Relaxed crystal structures

(C2H7ON4)(C2N3) (C2/c), relaxed in r2SCAN+rVV10:
{"group": "C2/c", "cell": {"a": 22.351, "b": 4.837, "c": 13.352, "beta": 98.71}, "sites": [["C", "8f", 0.0089, 0.124, 0.1166], ["C", "8f", 0.1176, 0.1526, 0.1068], ["C", "8f", 0.1407, 0.4311, 0.3264], ["C", "8f", 0.2068, 0.1035, 0.3966], ["H", "8f", 0.0225, 0.2685, 0.8622], ["H", "8f", 0.0763, -0.0037, 0.3762], ["H", "8f", 0.0774, 0.1534, 0.6745], ["H", "8f", 0.0726, 0.4626, 0.0254], ["H", "8f", 0.1523, 0.4697, 0.0374], ["H", "8f", 0.1731, 0.1242, 0.6877], ["H", "8f", 0.2086, 0.1448, 0.1271], ["O", "8f", 0.0027, 0.367, 0.407], ["N", "8f", 0.0323, 0.0638, 0.8679], ["N", "8f", 0.068, 0.0203, 0.1307], ["N", "8f", 0.1134, 0.374, 0.0484], ["N", "8f", 0.1224, 0.3893, 0.7716], ["N", "8f", 0.1555, 0.2328, 0.3908], ["N", "8f", 0.1709, 0.0414, 0.141], ["N", "8f", 0.2516, 0.0246, 0.9076]]}

SrC4H4O6·H2O (P21), relaxed in r2SCAN+rVV10:
{"group": "P2_1", "cell": {"a": 6.537, "b": 7.041, "c": 7.748, "beta": 98.17}, "sites": [["Sr", "2a", 0.1062, -0.0011, 0.105], ["H", "2a", 0.0925, 0.1452, 0.4608], ["H", "2a", 0.2144, 0.7451, 0.5362], ["H", "2a", 0.3578, 0.1602, 0.8221], ["H", "2a", 0.3786, 0.2106, 0.4096], ["H", "2a", 0.438, 0.5292, 0.4045], ["H", "2a", 0.5049, 0.0348, 0.9515], ["C", "2a", 0.1465, 0.4929, 0.2514], ["C", "2a", 0.2066, 0.5937, 0.5674], ["C", "2a", 0.2865, 0.4753, 0.4263], ["C", "2a", 0.3512, 0.5556, 0.7373], ["O", "2a", 0.0011, 0.5399, 0.5819], ["O", "2a", 0.0781, 0.344, 0.1744], ["O", "2a", 0.1106, 0.6571, 0.1895], ["O", "2a", 0.2788, 0.4987, 0.8693], ["O", "2a", 0.3043, 0.2867, 0.49], ["O", "2a", 0.3698, 0.0371, 0.8778], ["O", "2a", 0.4583, 0.0803, 0.2676]]}

CH2ON4 (P41212), relaxed in r2SCAN+rVV10:
{"group": "P4_12_12", "cell": {"a": 5.369, "c": 10.965}, "sites": [["C", "4a", 0.0156, 0.0156, 0], ["H", "8b", 0.1348, 0.7344, 0.1271], ["O", "4a", 0.1799, 0.1799, 0], ["N", "8b", 0.0119, 0.7959, 0.0608], ["N", "8b", 0.1707, 0.7001, 0.7871]]}

CH4ON2 (P-421m), relaxed in r2SCAN:
{"group": "P-42_1m", "cell": {"a": 5.576, "c": 4.672}, "sites": [["C", "2c", 0, 0.5, 0.1737], ["H", "4e", 0.1435, 0.6435, 0.5398], ["H", "4e", 0.2578, 0.7578, 0.2187], ["O", "2c", 0, 0.5, 0.9036], ["N", "4e", 0.1455, 0.6455, 0.3234]]}

RbCO2N5 (Cc), relaxed in r2SCAN+rVV10:
{"group": "Cc", "cell": {"a": 11.956, "b": 5.05, "c": 8.597, "beta": 93.44}, "sites": [["Rb", "4a", 0, 0.0426, 0], ["C", "4a", 0.2487, 0.2616, 0.782], ["O", "4a", 0.2252, 0.1072, 0.429], ["O", "4a", 0.3938, 0.0373, 0.9033], ["N", "4a", 0.1386, 0.4903, 0.1539], ["N", "4a", 0.1403, 0.2954, 0.7432], ["N", "4a", 0.2427, 0.4016, 0.1417], ["N", "4a", 0.2914, 0.0502, 0.8777], ["N", "4a", 0.3142, 0.444, 0.7228]]}

LiSr4CuO4(CO3)2 (I-42m), relaxed in r2SCAN+rVV10:
{"group": "I-42m", "cell": {"a": 5.493, "c": 14.527}, "sites": [["Li", "2a", 0, 0, 0], ["Sr", "8h", 0, 0.5, 0.1143], ["Cu", "2b", 0, 0, 0.5], ["C", "4e", 0, 0, 0.2357], ["O", "4e", 0, 0, 0.1469], ["O", "8i", 0.1446, 0.1446, 0.2787], ["O", "8i", 0.2345, 0.2345, 0.503]]}

LiSr4CuO4(CO3)2 (Amm2), relaxed in r2SCAN+rVV10:
{"group": "Amm2", "cell": {"a": 7.348, "b": 7.204, "c": 8.566}, "sites": [["Cu", "2a", 0, 0, -0.0061], ["Li", "2a", 0, 0, 0.5294], ["Sr", "8f", 0.2283, 0.2468, 0.2561], ["O", "2a", 0, 0, 0.21], ["O", "2a", 0, 0, 0.7716], ["O", "4d", 0, 0.2524, -0.0069], ["C", "2b", 0.5, 0, 0.0321], ["C", "2b", 0.5, 0, 0.533], ["O", "2b", 0.5, 0, 0.1836], ["O", "2b", 0.5, 0, 0.6839], ["O", "4c", 0.346, 0, 0.9623], ["O", "4c", 0.3445, 0, 0.4639]]}
